Relaxed structures: R-3m Ba3Nb2O8(01-15) on P-3m1 SrMg2Bi2(10-11)

2 cells of Ba3Nb2O8(01-15) on 3 of SrMg2Bi2(10-11), with [2-1-10] along [1-10-1]; the film is strained by +0.7% and −4.9% in the plane and +1.6% along its normal. The learned potential PET-MAD placed the film on the substrate, for up to three pairs of terminations. DFT then relaxed up to 6 Å on each side of the interface, with the rest of the substrate held and the rest of the film rigid, and the same atoms of each slab alone.

The strained slab of R-3m Ba3Nb2O8(01-15) alone (36 Ba, 24 Nb and 96 O atoms), relaxed in r2SCAN+rVV10:
156
Lattice="-7.1937 -8.9598 0 7.1937 -8.9598 0 0 0 33.6" pbc="T T F"
O -1.115 -13.541 7.15
O -6.608 -9.085 7.367
O 4.123 -8.407 7.483
O -1.212 -2.62 7.458
O -3.251 -4.46 7.596
O 1.708 -6.464 7.856
O 0.882 -11.121 7.995
O -2.063 -10.917 8.134
O -5.248 -6.72 8.118
Nb -0.65 -12.152 8.237
Ba -0.604 -15.842 8.311
Ba 3.504 -10.996 8.346
Ba -4.149 -9.197 8.352
Nb -0.154 -1.457 8.367
Ba -0.444 -4.927 8.465
Ba -3.869 -13.015 8.601
Ba -0.289 -8.707 8.587
Nb 3.048 -7.513 8.628
O -2.366 -7.06 8.684
Nb -3.777 -5.804 8.677
O 1.321 -2.475 8.922
O 2.261 -8.862 9.633
O 4.217 -6.429 9.604
O 6.095 -9.667 9.784
O -0.627 -12.981 9.896
O -3.974 -5.146 10.405
O 1.843 -4.829 10.627
O -1.555 -9.352 10.733
O -4.928 -8.746 10.709
O 0.008 -7.126 10.716
O -1.23 -4.031 10.673
O -3.466 -11.792 10.856
O -0.206 -15.78 11.159
O 3.371 -11.201 11.199
Nb 1.156 -6.113 11.739
Ba 1.21 -13.305 11.835
Nb -2.39 -10.617 11.787
Ba 4.786 -8.782 11.837
Ba 1.113 -2.516 11.82
Ba -2.363 -14.114 11.892
Nb -6.039 -7.858 11.897
Ba -2.464 -6.995 11.894
Nb -2.474 -3.364 11.877
Ba 1.163 -9.672 11.951
O 2.534 -7.2 12.362
O -1.005 -11.602 12.502
O -4.991 -6.753 12.94
O -1.395 -2.273 12.94
O -6.777 -9.104 13.021
O -3.18 -4.625 13.021
O -3.357 -9.822 13.145
O 0.24 -5.342 13.145
O -3.722 -13.221 13.889
O -0.125 -8.741 13.889
O -0.299 -13.949 14.017
O 3.298 -9.469 14.017
O 1.496 -11.803 14.086
O 5.092 -7.323 14.086
O -2.481 -6.94 14.632
O 1.116 -2.461 14.632
Nb -0.982 -15.245 15.117
Nb 2.615 -10.765 15.117
Ba 2.572 -14.302 15.199
Ba -1.036 -11.612 15.19
Ba 6.168 -9.822 15.199
Ba -4.633 -8.921 15.188
Ba 2.561 -7.132 15.19
Ba -1.036 -4.441 15.188
Nb -1.082 -7.975 15.268
Nb 2.515 -3.495 15.268
O 0.409 -16.293 15.752
O 4.006 -11.813 15.752
O -3.567 -11.402 16.291
O 0.03 -6.922 16.291
O -1.755 -9.273 16.372
O 1.842 -4.793 16.372
O -1.932 -14.471 16.496
O 1.665 -9.991 16.496
O 1.3 -13.39 17.24
O 4.896 -8.91 17.24
O -6.068 -9.637 17.368
O -4.273 -7.492 17.438
O -2.471 -5.158 17.368
O -0.676 -3.012 17.438
O -1.056 -11.589 17.984
O 2.541 -7.109 17.984
Ba 0.389 -16.261 18.541
Ba -3.208 -13.569 18.539
Ba 3.986 -11.781 18.541
Ba 0.389 -9.09 18.539
Nb -3.154 -6.454 18.468
Nb 0.443 -1.974 18.468
Nb 0.343 -12.624 18.619
Ba -3.197 -9.991 18.55
Nb 3.94 -8.144 18.619
Ba 0.4 -5.511 18.55
O -1.763 -7.502 19.103
O 1.834 -3.022 19.103
O 1.455 -11.571 19.642
O 5.052 -7.091 19.642
O -0.33 -13.922 19.724
O 3.266 -9.442 19.724
O -4.104 -5.68 19.847
O -0.507 -1.2 19.847
O -4.469 -9.079 20.591
O -0.872 -4.599 20.591
O -1.046 -9.806 20.72
O 2.55 -5.327 20.72
O -2.849 -12.14 20.789
O 0.748 -7.661 20.789
O 0.325 -16.324 21.298
O 3.922 -11.844 21.298
Ba 1.788 -13.684 21.845
Nb -1.768 -11.06 21.843
Ba 5.385 -9.204 21.845
Nb 1.829 -6.58 21.843
Ba -1.799 -14.596 21.904
Ba 1.798 -10.116 21.904
Ba -1.765 -7.465 21.896
Ba 1.832 -2.985 21.896
Nb -5.402 -8.284 21.964
Nb -1.806 -3.804 21.964
O -0.324 -12.025 22.537
O 3.272 -7.545 22.537
O -4.294 -7.077 22.82
O -0.697 -2.598 22.82
O -2.737 -10.067 23.07
O 0.86 -5.587 23.07
O -5.993 -9.548 23.161
O -2.397 -5.068 23.161
O -2.985 -13.265 23.731
O 0.612 -8.786 23.731
O 0.326 -14.707 23.862
O 3.923 -10.227 23.862
O 2.116 -12.534 24.59
O 5.713 -8.054 24.59
O -1.937 -7.437 24.838
O 1.66 -2.957 24.838
Ba -3.989 -5.901 25.076
Ba -0.393 -1.422 25.076
Nb -0.167 -15.849 25.229
Nb 3.43 -11.369 25.229
Nb -0.445 -8.507 25.247
Nb 3.152 -4.027 25.247
Ba -0.533 -12.362 25.293
Ba -3.768 -9.598 25.34
Ba 3.064 -7.882 25.293
Ba -0.171 -5.119 25.34
O -5.856 -7.879 25.808
O -2.26 -3.399 25.808
O -1.159 -9.999 26.002
O 2.438 -5.519 26.002
O -3.062 -11.939 26.35
O 0.535 -7.459 26.35
O -0.811 -14.689 26.453
O 2.785 -10.209 26.453
